Relaxed structures from a DFT study of interstitial H near the interface of Al2O3 on GaN(0001)

They can include metastable forms and reference structures, such as a clean host or a free molecule. Learned potentials proposed many of the starting structures, and made any amorphous part.

A periodic cell (Al52Ga75H5N75O79, charge -1), relaxed in r2SCAN:
286
Lattice="11.4785 0 0 -0.4415 11.47 0 -0.3313 -0.3754 23.6772" pbc="T T T"
N 5.575 3.227 0.003
N 0.782 10.083 0.037
N 8.724 2.448 0.132
N 2.51 4.007 0.058
N 10.942 4.787 0.145
N 7.847 5.487 0.073
N 6.527 0.165 0.244
N 0.324 1.688 0.193
N 4.724 6.268 0.21
N 6.952 8.548 0.164
N 3.893 9.363 0.192
N 1.669 7.062 0.259
N 10.028 7.827 0.302
N 9.145 10.89 0.284
Ga 5.146 1.476 0.68
Ga 2.15 2.198 0.689
Ga 7.335 3.727 0.692
Ga 2.533 10.625 0.739
Ga 10.46 3.007 0.775
Ga 4.296 4.458 0.755
Ga 1.218 5.239 0.8
Ga 9.56 6 0.819
Ga 6.542 6.744 0.786
Ga 3.462 7.579 0.833
Ga 0.326 8.355 0.833
Ga 5.657 9.821 0.831
Ga 10.957 11.334 0.795
Ga 8.288 0.724 0.86
Ga 8.672 9.085 0.888
N 5.177 1.433 2.676
N 2.105 2.2 2.669
N 10.495 2.967 2.729
N 7.388 3.722 2.694
N 4.297 4.484 2.724
N 1.223 5.259 2.747
N 6.523 6.783 2.748
N 2.532 10.618 2.71
N 10.947 11.37 2.741
N 8.281 0.685 2.788
N 9.605 6.011 2.769
N 3.426 7.563 2.77
N 0.345 8.326 2.772
N 8.716 9.088 2.814
N 5.641 9.849 2.771
Ga 3.423 0.932 3.344
Ga 5.631 3.208 3.339
Ga 6.501 0.178 3.376
Ga 0.349 1.693 3.359
Ga 8.72 2.478 3.379
Ga 2.541 3.971 3.365
Ga 10.937 4.745 3.391
Ga 7.832 5.492 3.372
Ga 4.753 6.268 3.362
Ga 1.664 7.04 3.399
Ga 10.051 7.8 3.397
Ga 6.949 8.564 3.413
Ga 3.861 9.356 3.379
Ga 0.789 10.107 3.403
Ga 9.174 10.879 3.404
N 6.517 0.173 5.326
N 3.42 0.928 5.306
N 0.346 1.683 5.319
N 8.739 2.46 5.335
N 5.641 3.216 5.302
N 2.537 3.975 5.325
N 10.942 4.741 5.346
N 7.846 5.508 5.324
N 4.756 6.282 5.318
N 1.661 7.034 5.347
N 10.06 7.801 5.347
N 3.865 9.35 5.33
N 0.782 10.097 5.348
N 6.964 8.58 5.356
N 9.183 10.872 5.351
Ga 4.314 4.492 5.932
Ga 11.389 -0.093 5.998
Ga 8.288 0.671 5.972
Ga 5.184 1.439 5.953
Ga 2.101 2.192 5.978
Ga 10.508 2.954 5.982
Ga 7.405 3.728 5.961
Ga 1.224 5.253 5.994
Ga 9.61 6.016 5.973
Ga 6.528 6.787 5.96
Ga 3.431 7.559 5.958
Ga 0.343 8.312 5.994
Ga 8.743 9.083 5.984
Ga 5.633 9.861 5.97
Ga 2.542 10.62 5.979
N 8.298 0.656 7.923
N 5.178 1.441 7.899
N 2.098 2.189 7.938
N 10.523 2.941 7.94
N 7.419 3.729 7.91
N 4.318 4.504 7.874
N 9.613 6.012 7.921
N 6.543 6.805 7.903
N 3.432 7.564 7.905
N 0.352 8.302 7.945
N 8.766 9.08 7.931
N 5.635 9.871 7.915
N 2.536 10.616 7.926
N -0.075 -0.109 7.952
N 1.223 5.252 7.962
Ga 8.744 2.439 8.549
Ga 5.637 3.225 8.51
Ga 2.577 3.969 8.545
Ga 4.772 6.292 8.502
Ga 6.981 8.607 8.534
Ga 6.515 0.193 8.565
Ga 3.426 0.919 8.583
Ga 0.348 1.656 8.632
Ga 10.911 4.737 8.583
Ga 7.848 5.521 8.566
Ga 1.686 7.048 8.585
Ga 10.07 7.781 8.595
Ga 3.868 9.352 8.552
Ga 0.793 10.073 8.619
Ga 9.197 10.864 8.597
N 5.639 3.246 10.435
N 4.79 6.312 10.424
N 6.493 0.243 10.508
N 3.406 0.911 10.533
N 8.754 2.439 10.483
N 2.614 3.965 10.501
N 10.892 4.732 10.549
N 7.828 5.528 10.524
N 10.081 7.749 10.539
N 6.991 8.656 10.462
N 3.863 9.366 10.488
N 9.221 10.866 10.542
N 0.347 1.619 10.621
N 1.717 7.021 10.565
N 0.808 10.01 10.577
Ga 7.407 3.712 11.043
Ga 1.238 5.207 11.006
Ga 4.387 4.55 11.082
Ga 6.521 6.859 11.093
Ga 3.508 7.583 11.117
Ga 8.773 9.087 11.132
Ga 5.639 9.916 11.085
Ga 8.287 0.657 11.191
Ga 5.149 1.511 11.167
Ga 2.127 2.199 11.185
Ga 10.489 2.92 11.153
Ga 2.543 10.598 11.213
Ga 9.56 6.015 11.277
Ga 0.351 8.226 11.257
Ga -0.505 11.254 11.313
H 8.311 0.592 12.722
O 1.126 5.022 12.832
O 4.769 1.941 12.939
O 7.332 3.353 12.855
O 4.809 4.785 12.922
O 6.583 7.356 12.856
O 3.929 7.525 12.915
O 9.049 8.906 12.948
O 5.346 10.019 12.893
O 1.844 2.433 13.01
O 10.422 3.007 13.085
O 9.118 6.115 13.113
O 0.261 7.84 13.143
O -0.243 10.688 13.103
O 2.556 10.813 13.084
Al 5.622 3.303 13.737
Al 8.122 7.588 13.735
Al 0.547 3.588 13.799
Al 8.742 2.926 13.892
Al 4.111 6.09 13.941
Al 0.893 6.382 13.934
Al 5.344 8.41 13.862
Al 4.159 10.928 13.957
Al 10.558 9.173 14.083
Al 1.137 11.086 14.331
Al 2.889 2.345 14.459
O 8.681 1.351 14.743
O 2.486 6.184 14.739
O -0.204 5.237 14.858
Al 9.438 5.745 14.894
O 6.963 8.638 14.865
O 5.572 0.504 15.004
O 4.142 3.543 14.969
O 4.274 9.456 14.983
O 9.725 7.661 15.076
O 3.104 0.692 15.175
O 0.462 0.752 15.231
O 6.705 3.01 15.189
O 9.021 4.045 15.172
O 5.109 6.855 15.157
O 0.732 9.56 15.23
O 9.453 10.298 15.19
O 1.427 3.1 15.32
Al 10.179 0.547 15.386
O 7.608 6.034 15.39
Al 7.05 1.223 15.594
Al 7.949 9.722 15.876
Al 7.471 4.321 16.216
Al 6.626 7.291 16.279
Al 4.524 0.855 16.497
Al 2.507 6.534 16.47
Al 0.666 2.037 16.647
O 7.268 11.16 16.552
Al 4.29 3.942 16.689
Al -0.099 5.202 16.683
Al 4.139 9.197 16.672
O 10.34 1.589 16.81
O 0.789 6.71 16.789
O 9.773 5.905 16.913
O 2.694 8.229 16.859
Al 0.993 8.949 16.875
Al 9.633 7.687 16.973
O 8.042 8.423 17.045
O 6.147 1.482 17.206
O 3.783 2.354 17.271
O 5.874 4.485 17.269
O 3.174 5.193 17.397
O 5.398 8.147 17.387
O 10.778 8.946 17.436
O 0.16 3.677 17.495
O 4.003 10.783 17.476
O 8.462 3.884 17.715
H 7.395 6.299 17.787
Al 9.484 2.515 18.024
Al 7.128 0.391 18.079
O 1.527 1.401 18.13
O 1.565 9.817 18.468
Al 8.818 5.525 18.6
O 8.48 1.214 18.754
Al 3.252 2.311 18.958
O 9.658 7.323 19.012
Al 5.888 4.629 19.09
Al 5.096 7.678 19.062
Al 10.241 9.306 19.11
Al 1.529 -0.049 19.18
O 5.903 10.822 19.268
O -0.64 11.041 19.291
Al 0.264 3.566 19.366
O 2.126 3.685 19.407
O 10.62 5.028 19.382
Al 2.919 5.332 19.373
O 4.648 6.006 19.373
O 1.633 6.64 19.43
O 8.671 10.166 19.4
Al 4.088 10.65 19.372
O 10.547 2.256 19.455
O 3.756 8.804 19.462
O 3.388 0.597 19.614
Al 9.865 0.54 19.671
O 4.799 3.286 19.651
Al 1.935 8.437 19.658
O 7.476 5.066 19.819
Al -0.268 6.684 19.817
Al 7.102 9.709 19.887
O 6.496 8.112 19.973
O 0.099 8.521 20.098
O 1.571 -0.297 21.135
O 0.496 3.672 21.3
O 3.02 5.177 21.307
O 3.971 10.621 21.341
O 9.329 0.651 21.415
O 6.709 2.077 21.371
Al 5.221 2.955 21.535
O 2.029 8.628 21.483
O 3.392 2.295 21.552
O 8.949 3.836 21.64
O 5.747 4.755 21.643
O 10.752 6.321 21.567
Al 3.152 0.458 21.665
Al 7.554 5.089 21.673
O 7.992 6.895 21.746
O 7.224 9.768 21.662
Al 2.212 3.661 21.821
O 4.82 7.629 21.766
O 10.004 9.255 21.761
Al 0.46 9.575 21.755
Al 8.328 2.13 21.918
Al 10.572 4.53 21.94
Al 6.619 8.064 21.895
Al 4.45 5.895 22.03
Al 3.656 8.995 22.006
Al 8.757 10.488 22.135
Al 9.594 7.52 22.151
H -0.036 1.291 22.849
H 6.232 -0.238 22.9
H 1.343 6.715 22.915
N 3.079 0.509 23.651

A periodic cell (Al52Ga75H5N75O79, charge -1), relaxed in r2SCAN:
286
Lattice="11.4785 0 0 -0.4415 11.47 0 -0.3313 -0.3754 23.6772" pbc="T T T"
N 0.783 10.066 0.02
N 8.713 2.418 0.117
N 2.521 3.996 0.081
N 10.956 4.739 0.136
N 7.831 5.478 0.074
N 6.52 0.158 0.24
N 0.327 1.662 0.184
N 4.747 6.254 0.15
N 6.935 8.559 0.166
N 3.887 9.356 0.192
N 1.675 7.04 0.258
N 10.036 7.809 0.29
N 9.149 10.858 0.277
Ga 5.147 1.475 0.662
Ga 2.144 2.186 0.688
Ga 10.457 2.982 0.745
Ga 7.343 3.716 0.669
Ga 4.304 4.464 0.741
Ga 2.523 10.615 0.73
Ga 8.29 0.698 0.847
Ga 1.206 5.22 0.795
Ga 9.575 5.972 0.772
Ga 6.545 6.744 0.767
Ga 3.468 7.554 0.797
Ga 0.326 8.335 0.814
Ga 5.648 9.822 0.836
Ga 10.958 11.312 0.781
Ga 8.679 9.052 0.866
N 5.174 1.433 2.662
N 2.102 2.192 2.667
N 10.49 2.952 2.715
N 7.386 3.712 2.679
N 4.299 4.482 2.711
N 1.22 5.25 2.747
N 6.519 6.779 2.735
N 3.429 7.551 2.746
N 2.528 10.613 2.703
N 10.945 11.36 2.732
N 8.278 0.671 2.78
N 9.605 5.998 2.751
N 0.346 8.319 2.762
N 8.714 9.075 2.802
N 5.633 9.847 2.773
Ga 3.421 0.926 3.332
Ga 0.342 1.684 3.346
Ga 5.63 3.206 3.326
Ga 7.834 5.487 3.345
Ga 6.496 0.177 3.363
Ga 8.719 2.468 3.359
Ga 2.54 3.966 3.351
Ga 10.93 4.732 3.371
Ga 4.754 6.265 3.35
Ga 1.663 7.032 3.38
Ga 10.05 7.784 3.373
Ga 6.949 8.559 3.397
Ga 3.854 9.345 3.362
Ga 0.785 10.098 3.391
Ga 9.172 10.865 3.387
N 6.509 0.174 5.317
N 3.416 0.927 5.298
N 0.341 1.682 5.312
N 8.734 2.458 5.324
N 5.635 3.215 5.293
N 2.534 3.972 5.317
N 10.936 4.735 5.336
N 7.841 5.506 5.308
N 4.751 6.281 5.31
N 1.657 7.032 5.337
N 10.057 7.796 5.334
N 6.96 8.579 5.345
N 3.857 9.347 5.319
N 0.777 10.096 5.341
N 9.18 10.87 5.342
Ga 5.177 1.44 5.942
Ga 7.401 3.728 5.942
Ga 4.308 4.491 5.92
Ga 6.525 6.785 5.941
Ga 3.424 7.557 5.944
Ga 5.626 9.86 5.949
Ga 11.385 -0.093 5.984
Ga 8.283 0.671 5.953
Ga 2.097 2.191 5.966
Ga 10.502 2.951 5.971
Ga 1.217 5.249 5.977
Ga 9.605 6.012 5.953
Ga 0.337 8.31 5.977
Ga 8.741 9.08 5.964
Ga 2.537 10.62 5.967
N -0.077 -0.1 7.945
N 8.289 0.663 7.909
N 5.169 1.446 7.892
N 2.092 2.195 7.932
N 10.515 2.944 7.938
N 7.411 3.733 7.897
N 4.308 4.506 7.868
N 9.604 6.014 7.91
N 6.537 6.807 7.89
N 3.422 7.568 7.897
N 0.343 8.307 7.935
N 8.762 9.084 7.918
N 5.626 9.875 7.9
N 2.529 10.625 7.92
N 1.213 5.253 7.955
Ga 6.507 0.197 8.545
Ga 8.733 2.445 8.535
Ga 5.631 3.23 8.498
Ga 2.567 3.973 8.539
Ga 7.84 5.522 8.549
Ga 4.765 6.295 8.483
Ga 6.974 8.611 8.505
Ga 3.859 9.359 8.533
Ga 3.418 0.928 8.581
Ga 0.346 1.665 8.626
Ga 10.9 4.742 8.572
Ga 1.673 7.05 8.568
Ga 10.062 7.781 8.577
Ga 0.787 10.078 8.606
Ga 9.191 10.874 8.569
N 5.63 3.257 10.424
N 4.78 6.321 10.408
N 6.988 8.667 10.438
N 6.486 0.249 10.491
N 3.397 0.929 10.539
N 8.738 2.45 10.476
N 2.598 3.975 10.503
N 10.873 4.743 10.55
N 7.813 5.534 10.514
N 10.069 7.752 10.533
N 3.851 9.377 10.476
N 9.217 10.887 10.516
N 0.347 1.639 10.628
N 1.696 7.03 10.554
N 0.801 10.02 10.573
Ga 7.391 3.72 11.045
Ga 1.222 5.218 10.999
Ga 10.472 2.929 11.14
Ga 4.376 4.558 11.067
Ga 6.511 6.871 11.065
Ga 3.488 7.588 11.081
Ga 8.773 9.111 11.082
Ga 5.632 9.924 11.053
Ga 8.277 0.666 11.171
Ga 5.151 1.522 11.161
Ga 2.124 2.217 11.214
Ga 0.338 8.238 11.247
Ga 2.538 10.615 11.206
Ga 9.533 6.021 11.271
Ga -0.512 11.274 11.29
H 8.302 0.601 12.703
O 1.102 5.046 12.832
O 6.59 7.4 12.826
O 4.817 1.937 12.935
O 7.319 3.387 12.87
O 4.763 4.781 12.912
O 3.881 7.515 12.882
O 9.082 8.975 12.911
O 5.338 10.007 12.868
O 1.839 2.477 13.057
O 10.39 3.018 13.076
O 9.033 6.141 13.128
O -0.247 10.73 13.085
O 2.561 10.856 13.088
O 0.231 7.868 13.158
Al 5.604 3.317 13.746
Al 8.148 7.689 13.659
Al 0.499 3.613 13.792
Al 5.298 8.394 13.803
Al 8.723 2.923 13.888
Al 4.028 6.076 13.915
Al 0.842 6.394 13.94
Al 4.175 10.913 13.931
Al 10.575 9.223 14.065
Al 1.133 11.171 14.299
Al 2.825 2.434 14.559
O 8.65 1.344 14.734
O -0.292 5.244 14.815
O 2.431 6.206 14.761
O 6.971 8.638 14.846
Al 9.337 5.75 14.913
O 5.536 0.488 15.01
O 4.126 3.609 15.008
O 5.095 6.868 15.042
O 4.255 9.437 14.964
O 9.652 7.637 15.09
O 0.412 0.812 15.164
O 3.039 0.773 15.219
O 6.66 3 15.224
O 8.986 4.029 15.189
O 0.711 9.655 15.214
O 9.439 10.264 15.204
Al 10.14 0.522 15.363
O 1.338 3.179 15.374
Al 7.027 1.191 15.589
O 7.532 5.951 15.646
Al 7.962 9.657 15.945
Al 6.507 7.33 16.12
Al 7.47 4.235 16.31
Al 4.502 0.864 16.502
Al 2.421 6.503 16.516
Al 0.612 1.991 16.649
Al -0.162 5.063 16.623
O 7.263 11.117 16.56
Al 4.373 3.979 16.746
Al 4.064 9.178 16.657
O 10.314 1.467 16.83
O 2.575 8.237 16.817
O 0.745 6.49 16.889
Al 0.977 9.148 16.878
O 9.734 5.843 16.958
Al 9.635 7.627 17.016
O 7.977 8.277 17.07
O 6.158 1.469 17.198
O 3.82 2.387 17.289
O 5.32 8.061 17.325
O 5.946 4.539 17.401
O 3.252 5.233 17.41
O 10.768 8.932 17.408
O 3.987 10.777 17.445
O -0.032 3.574 17.535
O 8.522 3.837 17.779
Al 9.584 2.482 18.047
Al 7.156 0.405 18.083
O 1.515 1.393 18.092
O 1.58 9.902 18.431
Al 9.075 5.389 18.705
O 8.503 1.216 18.772
Al 3.302 2.34 18.985
O 9.734 7.261 18.994
Al 5.064 7.697 19.044
Al 10.248 9.302 19.11
Al 1.516 -0.009 19.195
O 5.895 10.851 19.248
O 2.126 3.696 19.342
Al 5.924 4.662 19.265
O 8.66 10.133 19.342
O -0.644 11.024 19.276
Al 0.296 3.502 19.44
Al 2.943 5.333 19.378
O 4.663 6.03 19.433
O 1.722 6.678 19.405
O 3.747 8.843 19.381
Al 4.09 10.679 19.357
O 10.603 2.183 19.5
O 10.686 4.994 19.503
O 3.389 0.619 19.598
Al 1.961 8.485 19.62
Al 9.866 0.506 19.69
O 4.813 3.28 19.674
O 7.579 5.25 19.712
Al -0.128 6.712 19.81
O 6.455 8.166 19.915
Al 7.089 9.742 19.881
O 0.153 8.563 20.011
O 1.564 -0.294 21.121
O 0.509 3.67 21.323
O 3.065 5.131 21.294
O 3.96 10.618 21.319
O 9.327 0.574 21.415
O 6.647 1.926 21.378
O 2.039 8.647 21.449
O 3.373 2.29 21.541
O 8.93 3.644 21.497
O 5.86 4.751 21.499
O -0.392 6.462 21.549
Al 5.238 2.917 21.557
O 7.19 9.817 21.647
Al 3.143 0.456 21.666
Al 7.727 5.159 21.693
O 7.922 7.041 21.689
O 4.806 7.649 21.739
O 10.015 9.192 21.712
Al 0.448 9.547 21.732
Al 8.287 2.036 21.889
Al 2.209 3.661 21.868
Al 10.51 4.581 21.897
Al 6.58 8.131 21.893
Al 4.516 5.881 21.958
Al 3.643 9.003 22.016
Al 9.63 7.366 22.117
Al 8.774 10.415 22.132
H 9.28 5.613 22.271
H -0.031 1.27 22.839
H 6.234 -0.24 22.896
H 1.294 6.682 22.913
N 3.078 0.501 23.645
N 5.244 2.857 23.649

A periodic cell (Al52Ga75H5N75O79, net moment 1 μB), relaxed in r2SCAN:
286
Lattice="11.4785 0 0 -0.4415 11.47 0 -0.3313 -0.3754 23.6772" pbc="T T T"
N 7.857 5.499 0.05
N 0.79 10.091 0.033
N 8.736 2.459 0.113
N 2.521 4.011 0.078
N 10.951 4.791 0.128
N 6.536 0.176 0.231
N 0.333 1.692 0.188
N 4.743 6.269 0.175
N 6.96 8.557 0.152
N 3.902 9.369 0.188
N 1.68 7.067 0.251
N 10.04 7.835 0.29
N 9.152 10.893 0.282
Ga 5.155 1.486 0.674
Ga 2.156 2.199 0.7
Ga 7.349 3.737 0.681
Ga 2.541 10.631 0.742
Ga 10.471 3.012 0.77
Ga 4.308 4.471 0.753
Ga 1.222 5.248 0.803
Ga 9.574 6.008 0.809
Ga 6.55 6.755 0.777
Ga 3.477 7.579 0.82
Ga 0.338 8.361 0.83
Ga 5.666 9.832 0.826
Ga 10.964 11.341 0.795
Ga 8.297 0.734 0.852
Ga 8.681 9.088 0.885
N 5.183 1.446 2.663
N 2.11 2.207 2.67
N 10.5 2.977 2.72
N 7.393 3.733 2.677
N 4.304 4.494 2.714
N 1.226 5.269 2.744
N 6.528 6.792 2.734
N 2.538 10.627 2.706
N 10.952 11.379 2.737
N 8.286 0.696 2.777
N 9.61 6.019 2.756
N 3.434 7.568 2.756
N 0.351 8.335 2.765
N 8.721 9.095 2.807
N 5.647 9.859 2.762
Ga 3.429 0.941 3.341
Ga 5.637 3.219 3.334
Ga 6.505 0.19 3.367
Ga 0.352 1.702 3.357
Ga 8.725 2.488 3.371
Ga 2.546 3.98 3.36
Ga 10.94 4.753 3.387
Ga 7.838 5.502 3.362
Ga 4.759 6.277 3.358
Ga 1.67 7.049 3.394
Ga 10.057 7.808 3.391
Ga 6.954 8.573 3.406
Ga 3.867 9.362 3.371
Ga 0.793 10.117 3.4
Ga 9.178 10.889 3.397
N 6.517 0.185 5.316
N 3.422 0.939 5.3
N 0.346 1.695 5.315
N 8.739 2.473 5.326
N 5.642 3.227 5.293
N 2.538 3.986 5.318
N 10.942 4.751 5.34
N 7.847 5.519 5.313
N 4.757 6.293 5.311
N 1.662 7.045 5.341
N 10.061 7.81 5.339
N 6.965 8.591 5.347
N 3.865 9.36 5.321
N 0.783 10.108 5.343
N 9.184 10.884 5.344
Ga 5.184 1.45 5.947
Ga 4.314 4.502 5.925
Ga 11.39 -0.081 5.991
Ga 8.287 0.684 5.961
Ga 2.103 2.203 5.972
Ga 10.508 2.965 5.978
Ga 7.405 3.739 5.952
Ga 1.224 5.263 5.987
Ga 9.61 6.026 5.965
Ga 6.529 6.798 5.95
Ga 3.431 7.57 5.95
Ga 0.343 8.323 5.987
Ga 8.745 9.094 5.974
Ga 5.633 9.873 5.958
Ga 2.543 10.632 5.973
N -0.075 -0.093 7.946
N 8.292 0.671 7.913
N 5.174 1.453 7.893
N 2.096 2.202 7.933
N 10.518 2.954 7.939
N 7.414 3.741 7.901
N 4.313 4.514 7.869
N 9.607 6.023 7.915
N 6.54 6.816 7.894
N 3.426 7.576 7.899
N 0.347 8.315 7.939
N 8.765 9.093 7.923
N 5.631 9.884 7.905
N 2.533 10.631 7.92
N 1.217 5.262 7.958
Ga 8.737 2.454 8.54
Ga 5.634 3.237 8.503
Ga 2.571 3.98 8.54
Ga 4.768 6.303 8.487
Ga 6.977 8.619 8.514
Ga 3.863 9.366 8.538
Ga 6.511 0.206 8.553
Ga 3.422 0.934 8.58
Ga 0.348 1.671 8.626
Ga 10.904 4.75 8.576
Ga 7.842 5.531 8.555
Ga 1.677 7.059 8.573
Ga 10.066 7.791 8.583
Ga 0.79 10.086 8.61
Ga 9.194 10.882 8.576
N 5.631 3.259 10.429
N 4.781 6.325 10.409
N 6.989 8.67 10.445
N 6.487 0.255 10.5
N 3.399 0.93 10.535
N 8.741 2.455 10.477
N 2.602 3.979 10.5
N 7.815 5.538 10.517
N 10.071 7.758 10.536
N 3.854 9.38 10.478
N 9.217 10.891 10.523
N 0.346 1.639 10.622
N 10.877 4.747 10.551
N 1.699 7.034 10.557
N 0.802 10.024 10.573
Ga 7.393 3.724 11.044
Ga 1.226 5.22 10.998
Ga 10.476 2.932 11.138
Ga 4.377 4.562 11.066
Ga 6.511 6.873 11.068
Ga 3.491 7.593 11.085
Ga 8.774 9.114 11.089
Ga 5.633 9.928 11.057
Ga 8.28 0.673 11.175
Ga 5.146 1.525 11.165
Ga 2.123 2.217 11.198
Ga 0.341 8.242 11.248
Ga 2.538 10.616 11.203
Ga 9.537 6.024 11.269
Ga -0.51 11.275 11.294
H 8.311 0.615 12.709
O 1.108 5.037 12.83
O 6.583 7.39 12.832
O 4.789 1.942 12.941
O 7.318 3.376 12.867
O 4.775 4.787 12.911
O 3.886 7.518 12.887
O 9.074 8.968 12.918
O 5.34 10.008 12.873
O 1.835 2.46 13.036
O 10.398 3.012 13.076
O 9.041 6.139 13.126
O -0.246 10.717 13.09
O 2.559 10.845 13.085
O 0.231 7.864 13.156
Al 5.605 3.317 13.736
Al 8.141 7.675 13.659
Al 0.514 3.6 13.785
Al 5.299 8.396 13.805
Al 8.729 2.914 13.878
Al 4.036 6.078 13.915
Al 0.846 6.389 13.93
Al 4.169 10.911 13.93
Al 10.571 9.209 14.063
Al 1.135 11.147 14.301
Al 2.847 2.406 14.513
O 8.656 1.343 14.745
O -0.28 5.242 14.821
O 2.434 6.207 14.755
O 6.965 8.632 14.848
Al 9.352 5.745 14.903
O 5.537 0.482 15.007
O 4.12 3.601 14.986
O 4.251 9.436 14.965
O 5.083 6.868 15.068
O 9.661 7.638 15.09
O 0.423 0.795 15.171
O 3.048 0.752 15.211
O 6.654 2.99 15.215
O 8.981 4.028 15.176
O 0.717 9.635 15.228
O 9.445 10.263 15.204
Al 10.15 0.519 15.36
O 1.365 3.155 15.352
Al 7.024 1.191 15.585
O 7.535 5.958 15.618
Al 7.958 9.669 15.92
Al 6.51 7.328 16.132
Al 7.461 4.238 16.273
Al 4.498 0.853 16.493
Al 2.428 6.508 16.501
Al 0.629 1.989 16.631
Al -0.15 5.082 16.627
O 7.252 11.115 16.551
Al 4.332 3.968 16.714
Al 4.073 9.178 16.654
O 10.327 1.46 16.834
O 2.595 8.231 16.843
O 9.739 5.845 16.946
O 0.751 6.521 16.889
Al 0.983 9.111 16.886
Al 9.632 7.631 17
O 7.992 8.314 17.066
O 6.143 1.457 17.202
O 3.804 2.376 17.275
O 5.335 8.087 17.345
O 5.914 4.512 17.354
O 3.225 5.224 17.408
O 10.775 8.919 17.432
O 0 3.572 17.503
O 3.974 10.769 17.457
O 8.501 3.836 17.758
Al 9.552 2.471 18.022
Al 7.139 0.381 18.074
O 1.508 1.402 18.117
H 7.312 6.511 18.23
O 1.558 9.865 18.475
Al 9.043 5.382 18.674
O 8.488 1.2 18.755
Al 3.282 2.325 18.961
O 9.697 7.248 19.001
Al 5.071 7.685 19.054
Al 10.26 9.308 19.114
Al 1.524 -0.014 19.206
Al 5.882 4.629 19.18
O 2.127 3.688 19.348
O 5.899 10.811 19.251
O -0.638 11.029 19.305
Al 0.299 3.489 19.381
O 10.692 4.977 19.436
Al 2.924 5.329 19.372
O 4.651 6.015 19.411
O 3.745 8.818 19.424
O 8.672 10.134 19.36
Al 4.083 10.662 19.358
O 10.557 2.211 19.497
O 1.669 6.651 19.457
O 3.387 0.613 19.602
Al 9.856 0.513 19.677
O 4.797 3.275 19.669
O 7.535 5.151 19.74
Al 1.94 8.455 19.65
Al -0.202 6.677 19.816
O 6.49 8.109 19.94
Al 7.102 9.705 19.872
O 0.111 8.515 20.08
O 1.572 -0.275 21.137
O 6.725 2.093 21.346
O 0.528 3.639 21.307
O 3.039 5.146 21.301
O 3.972 10.628 21.325
O 9.317 0.636 21.412
O 2.036 8.655 21.471
O 3.396 2.294 21.555
Al 5.23 2.946 21.556
O 8.958 3.858 21.597
O 5.793 4.774 21.552
O 10.777 6.323 21.557
O 7.232 9.766 21.641
Al 3.158 0.464 21.675
Al 7.59 5.124 21.689
O 8.01 6.918 21.725
O 4.824 7.645 21.746
O 10.016 9.264 21.739
Al 0.469 9.595 21.762
Al 8.34 2.135 21.902
Al 2.228 3.652 21.865
Al 10.601 4.526 21.924
Al 6.624 8.073 21.891
Al 4.469 5.901 21.992
Al 3.66 9.009 22.011
Al 9.619 7.528 22.141
Al 8.759 10.483 22.141
H -0.02 1.296 22.844
H 6.24 -0.228 22.887
H 1.348 6.717 22.907
N 3.088 0.515 23.65
N 5.255 2.867 23.654
